Relaxed structures: F-43m BAs(110) on P-4m2 AlInAs2(112) [zincblende (110)]

3 cells of BAs(110) on 1 of AlInAs2(112), with [1-1-2] along [1-10]; the film is strained by +0.4% and +0.0% in the plane and +0.1% along its normal. The learned potential PET-MAD placed the film on the substrate, for up to three pairs of terminations. DFT then relaxed up to 6 Å on each side of the interface, with the rest of the substrate held and the rest of the film rigid, and the same atoms of each slab alone.

The strained slab of F-43m BAs(110) alone (42 As and 42 B atoms), relaxed in r2SCAN+rVV10:
84
Lattice="5.8546 0 0 0 8.3105 0 0 0 35.84" pbc="T T F"
As 2.327 2.222 6.776
As 0.376 4.992 6.776
As 4.279 7.762 6.776
B 4.118 1.413 7.312
B 2.167 4.184 7.311
B 0.215 6.953 7.312
B 1.425 1.574 8.615
As 5.347 2.283 8.624
B 5.327 4.344 8.615
As 3.395 5.053 8.624
B 3.376 7.115 8.615
As 1.444 7.824 8.624
B 4.345 1.569 10.325
As 2.398 2.267 10.306
B 2.394 4.34 10.325
As 0.447 5.037 10.305
B 0.443 7.11 10.325
As 4.35 7.807 10.306
B 1.426 1.576 12.001
As 5.329 2.269 12.001
B 5.329 4.346 12.001
As 3.378 5.039 12.001
B 3.378 7.117 12.001
As 1.426 7.809 12.001
B 4.354 1.576 13.692
As 2.402 2.269 13.692
B 2.402 4.346 13.692
As 0.45 5.039 13.692
B 0.45 7.117 13.692
As 4.354 7.809 13.692
B 1.426 1.576 15.384
As 5.329 2.269 15.384
B 5.329 4.346 15.384
As 3.378 5.039 15.384
B 3.378 7.117 15.384
As 1.426 7.809 15.384
B 4.354 1.576 17.076
As 2.402 2.269 17.076
B 2.402 4.346 17.076
As 0.45 5.039 17.076
B 0.45 7.117 17.076
As 4.354 7.809 17.076
B 1.426 1.576 18.767
As 5.329 2.269 18.767
B 5.329 4.346 18.767
As 3.378 5.039 18.767
B 3.378 7.117 18.767
As 1.426 7.809 18.767
B 4.354 1.576 20.459
As 2.402 2.269 20.459
B 2.402 4.346 20.459
As 0.45 5.039 20.459
B 0.45 7.117 20.459
As 4.354 7.809 20.459
B 1.426 1.576 22.15
As 5.329 2.269 22.15
B 5.329 4.346 22.15
As 3.378 5.039 22.15
B 3.378 7.117 22.15
As 1.426 7.809 22.15
B 4.354 1.576 23.842
As 2.402 2.269 23.842
B 2.402 4.346 23.842
As 0.45 5.039 23.842
B 0.45 7.117 23.842
As 4.354 7.809 23.842
B 1.423 1.569 25.516
As 5.327 2.263 25.529
B 5.326 4.34 25.516
As 3.376 5.033 25.529
B 3.375 7.11 25.516
As 1.424 7.803 25.529
B 4.355 1.572 27.231
As 2.425 2.28 27.219
B 2.403 4.342 27.231
As 0.473 5.051 27.219
B 0.452 7.112 27.231
As 4.376 7.821 27.219
B 1.202 1.419 28.531
B 5.105 4.189 28.531
B 3.153 6.959 28.531
As 5.268 2.227 29.056
As 3.316 4.997 29.056
As 1.365 7.767 29.056
